Relaxed surfaces of Mo3B (Cmcm)

Miller indices refer to the conventional cell with roughly a = 3.1 Å, b = 9.2 Å, c = 7.3 Å. A slab's termination, or an adsorbate's site, needn't be the most stable one. Unless it was free, the lattice is the bulk crystal's, which may come from another functional.

A (010) slab (4 B and 12 Mo atoms), relaxed in RPBE:
16
Lattice="3.1589 0 0 0 7.3601 0 0 0 22.7354" pbc="T T F"
Mo 0 5.52 7.529
Mo 1.579 0.421 8.058
Mo 1.579 3.259 8.058
B 0 1.84 9.058
B 1.579 5.52 9.178
Mo 0 4.039 10.011
Mo 0 7.001 10.011
Mo 1.579 1.84 10.841
Mo 1.579 5.52 11.894
Mo 0 0.359 12.724
Mo 0 3.321 12.724
B 1.579 1.84 13.557
B 0 5.52 13.678
Mo 1.579 4.101 14.678
Mo 1.579 6.939 14.678
Mo 0 1.84 15.206

A (010) slab with H added as an adsorbate (8 B, 1 H and 24 Mo atoms), relaxed in RPBE with the first 16 atoms held:
33
Lattice="6.3179 0 0 0 7.3601 0 0 0 22.7354" pbc="T T F"
Mo 0 5.52 6.279
Mo 3.159 5.52 6.279
Mo 1.579 0.421 6.808
Mo 4.738 0.421 6.808
Mo 1.579 3.259 6.808
Mo 4.738 3.259 6.808
B 0 1.84 7.808
B 3.159 1.84 7.808
B 1.579 5.52 7.928
B 4.738 5.52 7.928
Mo 0 4.039 8.761
Mo 3.159 4.039 8.761
Mo 0 7.001 8.761
Mo 3.159 7.001 8.761
Mo 1.579 1.84 9.591
Mo 4.738 1.84 9.591
Mo 1.579 5.52 10.63
Mo 4.738 5.519 10.649
Mo 3.161 0.353 11.481
Mo 6.316 0.353 11.481
Mo 0.001 3.321 11.478
Mo 3.158 3.321 11.478
B 1.579 1.832 12.276
B 4.738 1.833 12.286
B 0.006 5.514 12.413
B 3.153 5.514 12.413
Mo 1.579 4.104 13.425
Mo 4.738 4.152 13.446
Mo 1.579 6.941 13.409
Mo 4.738 6.885 13.427
Mo 0.001 1.865 13.943
Mo 3.158 1.865 13.943
H 4.738 2.747 14.872

A (010) slab with H added as an adsorbate (8 B, 1 H and 24 Mo atoms), relaxed in RPBE with the first 16 atoms held:
33
Lattice="6.3179 0 0 0 7.3601 0 0 0 22.7354" pbc="T T F"
Mo 0 5.52 6.279
Mo 3.159 5.52 6.279
Mo 1.579 0.421 6.808
Mo 4.738 0.421 6.808
Mo 1.579 3.259 6.808
Mo 4.738 3.259 6.808
B 0 1.84 7.808
B 3.159 1.84 7.808
B 1.579 5.52 7.928
B 4.738 5.52 7.928
Mo 0 4.039 8.761
Mo 3.159 4.039 8.761
Mo 0 7.001 8.761
Mo 3.159 7.001 8.761
Mo 1.579 1.84 9.591
Mo 4.738 1.84 9.591
Mo 1.579 5.528 10.633
Mo 4.739 5.528 10.633
Mo 0 0.352 11.477
Mo 3.159 0.356 11.487
Mo 0 3.328 11.466
Mo 3.159 3.327 11.474
B 1.579 1.845 12.27
B 4.739 1.845 12.27
B 0 5.519 12.403
B 3.159 5.509 12.394
Mo 1.575 4.127 13.437
Mo 4.743 4.127 13.437
Mo 1.591 6.878 13.45
Mo 4.727 6.878 13.45
Mo 0 1.87 13.915
Mo 3.159 1.855 13.913
H 0 0.084 14.642

A (010) slab with H added as an adsorbate (8 B, 1 H and 24 Mo atoms), relaxed in RPBE with the first 16 atoms held:
33
Lattice="6.3179 0 0 0 7.3601 0 0 0 22.7354" pbc="T T F"
Mo 0 5.52 6.279
Mo 3.159 5.52 6.279
Mo 1.579 0.421 6.808
Mo 4.738 0.421 6.808
Mo 1.579 3.259 6.808
Mo 4.738 3.259 6.808
B 0 1.84 7.808
B 3.159 1.84 7.808
B 1.579 5.52 7.928
B 4.738 5.52 7.928
Mo 0 4.039 8.761
Mo 3.159 4.039 8.761
Mo 0 7.001 8.761
Mo 3.159 7.001 8.761
Mo 1.579 1.84 9.591
Mo 4.738 1.84 9.591
Mo 1.579 5.52 10.633
Mo 4.738 5.52 10.656
Mo 3.167 0.356 11.477
Mo 6.31 0.356 11.477
Mo 3.167 3.324 11.477
Mo 6.31 3.324 11.477
B 1.579 1.84 12.241
B 4.738 1.84 12.3
B 0.019 5.52 12.419
B 3.14 5.52 12.419
Mo 1.579 4.055 13.412
Mo 4.738 4.19 13.435
Mo 4.738 6.85 13.435
Mo 1.579 6.986 13.412
Mo 3.17 1.84 13.956
Mo 6.306 1.84 13.956
H 4.738 1.84 15.076
